Relaxed structures: P63/mmc Ru(0001) on I4/mcm CuAl2(110)

3 cells of Ru(0001) on 1 of CuAl2(110), with [01-10] along [001]; the film is strained by +4.6% and +2.5% in the plane and −1.6% along its normal. The learned potential PET-MAD placed the film on the substrate, for up to three pairs of terminations. DFT then relaxed up to 6 Å on each side of the interface, with the rest of the substrate held and the rest of the film rigid, and the same atoms of each slab alone.

The interface (Al12Cu6Ru18), relaxed in r2SCAN+rVV10:
36
Lattice="4.7912 0 0 2.3956 4.2355 0 0 0 38.4" pbc="T T F"
Al 4.788 2.121 7.658
Cu 1.197 0.002 8.097
Cu 3.594 0 8.093
Al 2.395 2.119 8.806
Al 4.79 0.754 10.199
Al 4.79 3.489 10.198
Al 2.396 2.118 11.533
Cu 1.198 0 12.285
Cu 3.593 0 12.285
Al 4.791 2.118 13.054
Al 2.357 0.781 14.355
Al 2.368 3.465 14.362
Al 4.618 2.138 15.806
Cu 1.119 0.091 16.43
Cu 5.911 4.176 16.429
Al 2.228 2.135 18.084
Al 4.614 0.732 18.452
Al 4.618 3.541 18.455
Ru 1.417 0.748 20.395
Ru 3.767 2.137 20.356
Ru 6.212 3.532 20.398
Ru 4.583 0.715 22.442
Ru 4.584 3.538 22.442
Ru 2.189 2.128 22.453
Ru 1.397 0.715 24.519
Ru 3.792 2.124 24.513
Ru 6.188 3.533 24.518
Ru 4.576 0.71 26.613
Ru 2.18 2.122 26.613
Ru 4.576 3.534 26.613
Ru 1.388 0.711 28.728
Ru 3.784 2.123 28.728
Ru 6.179 3.535 28.728
Ru 4.571 0.712 30.739
Ru 2.175 2.123 30.739
Ru 4.571 3.535 30.739

The strained slab of P63/mmc Ru(0001) alone (Ru18), relaxed in r2SCAN+rVV10:
18
Lattice="4.7912 0 0 2.3956 4.2355 0 0 0 24" pbc="T T F"
Ru 1.393 0.708 6.861
Ru 3.789 2.12 6.861
Ru 6.184 3.532 6.861
Ru 4.578 0.7 8.851
Ru 2.183 2.111 8.851
Ru 4.578 3.523 8.851
Ru 1.391 0.703 10.94
Ru 3.786 2.115 10.94
Ru 6.182 3.527 10.94
Ru 4.577 0.697 13.037
Ru 2.181 2.109 13.037
Ru 4.577 3.521 13.037
Ru 1.389 0.698 15.152
Ru 3.785 2.11 15.152
Ru 6.181 3.522 15.152
Ru 4.572 0.699 17.163
Ru 2.177 2.111 17.163
Ru 4.572 3.523 17.163

The interface (Al12Cu6Ru18), relaxed in r2SCAN+rVV10:
36
Lattice="4.7912 0 0 2.3956 4.2355 0 0 0 38.4" pbc="T T F"
Al 4.783 0.748 7.652
Al 4.786 3.497 7.65
Al 2.391 2.121 8.901
Cu 1.195 0.005 9.787
Cu 3.589 0.005 9.789
Al 4.786 2.123 10.49
Al 2.392 0.781 11.885
Al 2.393 3.469 11.883
Al 4.791 2.118 13.21
Cu 1.198 0.001 13.97
Cu 3.593 0.004 13.981
Al 2.394 2.121 14.671
Al 4.803 0.736 16.079
Al 4.793 3.501 16.078
Al 2.406 2.12 17.303
Cu 3.601 0.007 18.225
Cu 3.601 4.231 18.232
Al 4.811 2.119 18.537
Ru 2.385 2.12 19.939
Ru 4.772 0.643 20.496
Ru 4.784 3.599 20.498
Ru 5.619 2.109 22.436
Ru 3.162 0.76 22.459
Ru 3.17 3.479 22.461
Ru 4.784 0.708 24.519
Ru 2.376 2.124 24.524
Ru 4.783 3.527 24.519
Ru 3.17 0.704 26.618
Ru 5.566 2.116 26.618
Ru 3.17 3.528 26.618
Ru 4.774 0.705 28.733
Ru 2.378 2.116 28.733
Ru 4.774 3.528 28.733
Ru 3.165 0.706 30.743
Ru 5.561 2.117 30.743
Ru 3.165 3.529 30.743
